Relaxed crystal structures

CaTa2O6 (Cmc21), relaxed in r2SCAN:
{"group": "Cmc2_1", "cell": {"a": 15.196, "b": 5.769, "c": 5.186}, "sites": [["Ca", "4a", 0, 0.2078, 0.74], ["Ta", "8b", 0.1664, 0.3189, 0.2839], ["O", "8b", 0.0913, 0.0993, 0.3916], ["O", "8b", 0.1026, 0.4245, -0.0182], ["O", "8b", 0.2574, 0.1376, 0.1076]]}

CaTa2O6 (Aea2), relaxed in r2SCAN:
{"group": "Aea2", "cell": {"a": 5.71, "b": 15.091, "c": 5.214}, "sites": [["Ca", "4a", 0, 0, 0.73], ["Ta", "8b", 0.0625, 0.1651, 0.2951], ["O", "8b", 0.8417, 0.0878, 0.3909], ["O", "8b", 0.185, 0.1, 1.003], ["O", "8b", 0.8894, 0.2577, 0.1156]]}

CdTa2O6 (Aea2), relaxed in r2SCAN:
{"group": "Aea2", "cell": {"a": 5.782, "b": 15.062, "c": 5.116}, "sites": [["Cd", "4a", 0, 0, 0.73], ["Ta", "8b", 0.0607, 0.1651, 0.2805], ["O", "8b", 0.8538, 0.0855, 0.3975], ["O", "8b", 0.1681, 0.1043, 0.9695], ["O", "8b", 0.882, 0.2564, 0.1003]]}

CdTa2O6 (Cmc21), relaxed in r2SCAN:
{"group": "Cmc2_1", "cell": {"a": 15.079, "b": 5.814, "c": 5.114}, "sites": [["Cd", "4a", 0, 0.1872, 0.74], ["Ta", "8b", 0.1661, 0.3214, 0.2585], ["O", "8b", 0.0903, 0.1106, 0.387], ["O", "8b", 0.1046, 0.4093, -0.0587], ["O", "8b", 0.2562, 0.1312, 0.0829]]}

CdTa2O6 (P21/c), relaxed in PBE:
{"group": "P2_1/c", "cell": {"a": 8.388, "b": 4.874, "c": 5.679, "beta": 92.25}, "sites": [["Cd", "2a", 0, 0, 0], ["Ta", "4e", 0.3322, 0.4916, 0.8367], ["O", "4e", 0.1321, 0.3288, 0.8372], ["O", "4e", 0.2745, 0.785, 0.0652], ["O", "4e", 0.5642, 0.697, 0.8653]]}

HgTa2O6 (Cmc21), relaxed in PBE:
{"group": "Cmc2_1", "cell": {"a": 15.412, "b": 5.963, "c": 5.177}, "sites": [["Hg", "4a", 0, 0.1929, 0.74], ["Ta", "8b", 0.1681, 0.3235, 0.2576], ["O", "8b", 0.0923, 0.1173, 0.3813], ["O", "8b", 0.1086, 0.4107, 0.9399], ["O", "8b", 0.2556, 0.1346, 0.0804]]}

CdTa2O6 (Cc), relaxed in r2SCAN:
{"group": "Cc", "cell": {"a": 15.211, "b": 5.873, "c": 5.198, "beta": 97.74}, "sites": [["Cd", "4a", 0.008, 0.1812, 0.265], ["Ta", "4a", 0.1674, 0.3279, 0.7996], ["Ta", "4a", 0.3337, 0.8229, 0.8614], ["O", "4a", 0.0905, 0.1169, 0.6472], ["O", "4a", 0.1052, 0.4102, 0.089], ["O", "4a", 0.2566, 0.1405, 0.0082], ["O", "4a", 0.4149, 0.6112, 0.8209], ["O", "4a", 0.3926, 0.9173, 0.2002], ["O", "4a", 0.2426, 0.6342, 0.0033]]}

KTaO3 (C2/m), relaxed in r2SCAN:
{"group": "C2/m", "cell": {"a": 9.595, "b": 8.454, "c": 7.806, "beta": 94.94}, "sites": [["K", "4i", 0.6591, 0, 0.2275], ["K", "4h", 0, 0.2471, 0.5], ["Ta", "4g", 0, 0.1898, 0], ["Ta", "4i", 0.2596, 0, 0.2077], ["O", "4i", 0.3317, 0, 0.4295], ["O", "4i", 0.1236, 0, 0.9459], ["O", "8j", 0.1201, 0.17, 0.2212], ["O", "8j", 0.1129, 0.341, 0.8918]]}
